Relaxed structures from a DFT study of a free-standing (011) film of 8 cation layers cut from monoclinic (P21/c) ZrO2; bare

They can include metastable forms, forms that only their symmetry keeps from distorting, and reference structures, such as a clean host or a free molecule. Many lattices were held, and may come from another functional. Learned potentials proposed many of the starting structures, and made any amorphous part.

A film (32 O and 16 Zr atoms), relaxed in r2SCAN+rVV10:
48
Lattice="5.1297 0 0 0.84 7.3948 0 0 0 27.4" pbc="T T F"
O 3.461 0.116 6.99
O 0.835 2.813 7.1
O 1.635 6.347 7.269
Zr 2.141 4.349 7.519
Zr 1.79 0.893 7.587
O 4.061 4.821 7.975
O 2.966 2.521 8.29
Zr 5.073 6.559 8.606
O 0.189 1.037 9.062
Zr 4.723 3.054 9.072
O 1.152 4.618 9.216
O 3.33 7.373 9.364
O 3.57 3.799 10.654
O 5.761 6.528 10.82
Zr 1.34 0.647 10.944
O 0.722 2.704 10.964
Zr 1.796 4.674 11.28
O 3.128 1.227 11.81
O 2.919 6.255 11.919
Zr 4.266 2.812 12.464
O 5.34 4.758 12.755
Zr 4.708 6.814 12.754
O 0.295 0.935 12.88
O 2.507 3.703 13.044
O 2.71 0.081 14.357
O 4.922 2.849 14.521
Zr 1.35 4.365 14.647
O 5.847 6.421 14.646
Zr 0.952 0.972 14.937
O 3.139 4.924 15.481
O 2.089 2.557 15.592
Zr 4.261 6.505 16.121
O 4.495 1.08 16.437
Zr 3.878 3.137 16.456
O 5.427 4.651 16.581
O 2.487 7.379 16.747
O 2.727 3.807 18.037
O 4.905 6.56 18.184
Zr 0.494 0.73 18.329
O 5.028 2.747 18.339
Zr 0.984 4.62 18.794
O 2.251 1.263 19.111
O 1.997 6.358 19.426
Zr 3.427 2.892 19.814
Zr 3.916 6.83 19.881
O 4.423 4.832 20.132
O 4.383 0.971 20.3
O 1.756 3.668 20.41
